Relaxed point defects in Ca3CrN3 (Cmcm)

Each is one defect in a periodic cell, named by the atoms that it adds and removes. Nearby atoms may have rearranged, and its site needn't be the most stable one. Unless it was free, the lattice is the bulk crystal's, which may come from another functional.

One interstitial He atom (Ca6Cr2HeN6), relaxed in r2SCAN with the lattice free:
15
Lattice="0 -0.0156 -5.0013 -4.2758 -5.1564 -0.0158 -4.2758 5.1564 0.0158" pbc="T T T"
He -4.276 -0.4 -4.203
Ca -4.276 -4.037 -3.816
Ca -6.179 -1.264 -3.784
Ca -2.372 -1.264 -3.784
N -5.913 1.402 -3.786
N -2.638 1.402 -3.786
Cr -4.276 2.058 -3.777
N -4.276 3.895 -3.772
N -4.276 -3.876 -1.323
Cr -4.276 -2.029 -1.345
N -5.888 -1.323 -1.289
N -2.664 -1.323 -1.289
Ca -6.139 1.225 -1.294
Ca -2.413 1.225 -1.294
Ca -4.276 4.061 -1.272
